Relaxed structures from a DFT study of an N vacancy in a stack of amorphous Ta2O5 between TiN(001) electrodes with 5.2 more O per nm²

They can include metastable forms and reference structures, such as a clean host or a free molecule. Learned potentials proposed many of the starting structures, and made any amorphous part.

A periodic cell (N64O112Ta40Ti65), relaxed in r2SCAN:
281
Lattice="10.79 0 0 0 10.79 0 -1.1909 1.031 29.9205" pbc="T T T"
Ti 10.472 7.932 0.048
Ti 7.998 9.639 0.012
Ti 9.67 1.372 0.066
Ti 7.155 2.934 0.093
Ti 0.63 3.809 0.126
Ti 6.37 7.174 0.109
Ti 1.356 10.454 0.149
N 2.637 4.229 0.248
N 7.59 0.902 0.329
N 0.995 1.749 0.319
N 5.083 2.551 0.287
N 9.246 3.361 0.33
N 6.794 5.028 0.318
N 0.122 5.905 0.279
N 4.251 6.758 0.288
N 8.424 7.539 0.273
N 1.817 8.409 0.308
N 5.963 9.235 0.314
N 10.086 10.041 0.325
N 3.432 0.116 0.406
Ti 5.526 0.504 0.417
N 7.177 2.984 2.345
N 0.557 3.824 2.318
Ti 2.635 4.235 2.348
N 4.695 4.654 2.332
Ti 6.78 5.064 2.344
N 8.847 5.475 2.34
Ti 0.128 5.896 2.341
N 2.209 6.306 2.332
Ti 4.261 6.718 2.329
N 6.353 7.128 2.331
N 10.504 7.964 2.322
N 1.365 10.457 2.338
Ti 3.428 0.093 2.403
N 5.527 0.502 2.363
Ti 7.627 0.908 2.396
N 9.68 1.329 2.362
Ti 0.991 1.758 2.381
N 3.04 2.165 2.415
Ti 5.064 2.604 2.389
Ti 9.264 3.408 2.374
Ti 8.435 7.541 2.36
Ti 1.813 8.371 2.358
N 3.867 8.801 2.367
Ti 5.947 9.179 2.404
N 8.014 9.624 2.351
Ti 10.072 10.039 2.37
Ti 5.531 0.512 4.429
N 0.131 5.894 4.448
N 7.604 0.92 4.527
Ti 9.674 1.333 4.503
N 0.961 1.744 4.482
N 5.116 2.577 4.522
Ti 7.188 2.987 4.541
N 9.27 3.411 4.468
Ti 0.55 3.824 4.476
N 2.632 4.229 4.467
Ti 4.704 4.644 4.483
N 6.774 5.061 4.479
Ti 8.84 5.486 4.466
Ti 2.222 6.305 4.492
N 4.28 6.718 4.477
Ti 6.346 7.118 4.49
N 8.424 7.556 4.478
Ti 10.502 7.967 4.487
N 1.781 8.381 4.45
Ti 3.85 8.796 4.527
N 5.94 9.204 4.512
Ti 8.022 9.638 4.507
N 10.09 10.049 4.476
Ti 1.366 10.458 4.471
N 3.446 10.869 4.527
Ti 3.049 2.151 4.574
Ti 0.103 5.888 6.539
Ti 1.777 8.404 6.526
Ti 5.944 9.235 6.535
N 5.535 0.485 6.572
Ti 0.984 1.718 6.579
N 7.21 3.014 6.631
Ti 9.291 3.436 6.556
N 0.572 3.818 6.604
Ti 2.652 4.224 6.586
N 4.717 4.632 6.645
Ti 6.781 5.114 6.589
N 8.844 5.504 6.593
N 2.207 6.295 6.613
Ti 4.295 6.696 6.601
N 6.345 7.15 6.648
Ti 8.406 7.552 6.607
N 10.486 7.977 6.602
N 3.863 8.784 6.628
Ti 10.039 10.075 6.571
N 1.354 10.452 6.591
Ti 7.547 0.89 6.697
N 9.669 1.347 6.654
N 3.065 2.133 6.694
Ti 5.139 2.529 6.672
N 7.988 9.645 6.681
Ti 3.513 10.861 6.676
Ti 7.351 3.191 8.649
N 9.332 3.488 8.627
N 2.65 4.215 8.628
N 0.122 5.906 8.621
N 1.746 8.363 8.592
N 0.999 1.738 8.65
Ti 3.02 2.047 8.726
N 6.794 5.125 8.749
N 4.258 6.681 8.66
N 8.404 7.578 8.655
Ti -0.262 7.962 8.709
Ti 3.638 8.765 8.733
N 10.063 10.08 8.683
N 3.304 10.798 8.699
N 7.651 0.99 8.778
N 5.214 2.581 8.842
Ti 0.558 3.851 8.784
Ti 2.204 6.253 8.753
Ti 9.734 1.395 8.917
Ti 6.33 7.053 8.885
Ti 8.151 9.712 8.947
Ti 1.284 10.473 8.971
Ti 4.608 4.625 9.06
Ti 8.917 5.597 9.118
Ti 6.114 1.509 10.212
O 7.55 2.9 10.635
O 0.605 3.765 10.598
O 6.101 7.683 10.604
O -0.311 7.987 10.582
O 3.543 8.732 10.581
O 2.135 6.14 10.658
O 7.799 9.628 10.71
O 1.54 10.466 10.744
O 5.297 10.763 10.685
O 10.023 1.482 10.785
O 4.296 4.355 10.843
O 8.983 5.796 10.905
O 3.261 1.73 11.069
Ta 3.407 10.391 11.352
O 5.729 2.416 12.043
Ta 0.156 2.556 11.995
Ta 6.603 8.856 12.05
Ta 9.801 7.234 12.078
Ta 3.898 3.083 12.286
Ta 2.132 5.661 12.391
Ta 7.518 3.371 12.508
O 1.973 3.636 12.636
O 9.465 3.437 12.703
O 8.068 7.791 12.701
O 4.704 9.524 12.696
O 0.321 6.02 12.847
O 2.866 7.216 13.042
O -0.181 8.747 13.021
O 0.824 1.156 13.117
O 6.81 4.977 13.082
O 7.023 10.45 13.126
O 2.5 10.011 13.151
O 4.038 4.913 13.338
O 5.584 7.523 13.515
Ta 0.593 10.172 13.915
O 3.974 2.067 13.972
O 7.518 2.254 13.988
O 9.497 10.87 14.039
Ta 3.706 8.589 14.116
Ta 5.533 5.813 14.404
Ta 7.799 11.233 14.643
O 1.678 8.516 14.906
O 5.614 3.986 15.394
O 4.173 6.883 15.421
O 4.201 9.749 15.54
O 7.296 9.583 15.608
Ta 4.597 2.453 15.681
O 7.003 6.309 15.69
O 9.71 7.872 15.731
O 5.979 0.986 15.753
O 0.478 10.482 15.809
O 3.036 3.448 16.13
O 0.969 5.781 16.169
Ta 0.802 7.612 16.418
Ta 7.958 8.012 16.427
O 8.837 1.042 16.47
O 0.508 2.713 16.583
Ta 0.043 1.03 17.095
Ta 5.295 10.295 17.086
O 5.716 8.398 17.199
Ta 1.738 4.269 17.262
O 2.494 7.989 17.292
O 4.165 1.363 17.369
O 7.565 3.246 17.459
O 5.312 5.477 17.523
Ta 4.115 7.009 17.519
Ta 7.092 5.072 17.701
O 8.38 6.482 17.8
O 8.487 8.938 17.945
O 2.89 5.549 17.951
O 0.075 7.757 18.211
O 6.707 11.065 18.215
O 1.53 11.279 18.155
Ta 8.032 1.583 18.289
O 4.03 10.072 18.601
O 9.832 1.144 18.743
O 2.458 2.968 18.735
O 0.435 4.414 18.729
Ta 3.07 1.097 19.137
O 4.489 7.544 19.251
Ta 9.305 7.738 19.339
O 7.01 5.052 19.513
O 7.963 2.347 20.042
O 7.368 7.912 20.126
O 4.625 1.256 20.333
Ta 1.161 3.629 20.282
Ta 3.579 8.841 20.33
O 9.184 6.239 20.417
O 2.455 10.414 20.624
O 1.861 1.847 20.743
O 9.633 9.022 20.757
O 2.357 4.822 20.952
O 7.058 10.572 21.142
O -0.493 3.405 21.195
Ta 7.194 6.254 21.152
O 2.689 7.485 21.168
O 5.315 5.97 21.36
O 4.767 9.31 21.625
Ta 8.468 3.031 21.776
Ta 8.091 9.195 21.847
Ta 5.592 0.821 21.96
O 7.893 4.727 22.192
Ta 3.553 5.899 22.173
O 6.659 2.251 22.299
Ta 2.031 11.518 22.435
O 7.463 7.548 22.608
O 3.96 1.422 22.915
O 3.972 4.325 23.136
O 0.375 11.051 23.056
O 1.813 5.942 23.24
O 9.117 2.126 23.299
O 1.786 2.424 23.325
O 8.779 10.073 23.33
O 4.215 7.279 23.379
O 2.796 9.962 23.441
O 5.793 10.379 23.553
Ta 4.4 9.119 23.797
Ta 3.327 2.937 24.355
Ta 9.673 11.467 24.414
Ta 1.375 5.89 24.989
O 0.463 7.62 25.037
O 5.154 3.055 25.275
O 2.43 4.234 25.345
O -0.265 5.043 25.476
O 0.285 1.349 25.562
O 4.546 8.744 25.637
O 3.006 1.46 25.682
O 8.35 1.23 25.776
O 7.859 4.271 25.889
O 9.564 9.987 25.879
O 5.489 5.934 25.994
O 2.653 6.835 26.049
O 1.329 9.834 26.333
Ta 6.075 4.182 26.369
O 9.216 7.211 26.444
Ta -0.068 8.566 26.556
Ta 9.155 5.425 26.762
Ta 4.326 7.183 26.781
Ta 1.669 11.671 26.839
Ta 8.81 11.205 27.437
O 1.9 2.529 28.048
O 5.844 3.74 28.14
O 7.644 6.009 28.097
O 0.804 7.631 28.07
O 7.095 10.721 28.132
O 8.563 2.201 28.219
O -0.625 4.839 28.21
O 3.704 5.879 28.173
O 5.063 8.164 28.218
O 9.379 9.266 28.178
O 2.732 10.553 28.206
O -0.059 11.477 28.153
Ti 1.866 3.075 29.721
Ti 7.631 6.405 29.81
Ti 1.02 7.421 29.838
Ti 2.695 9.94 29.846
Ti 3.491 5.669 29.917
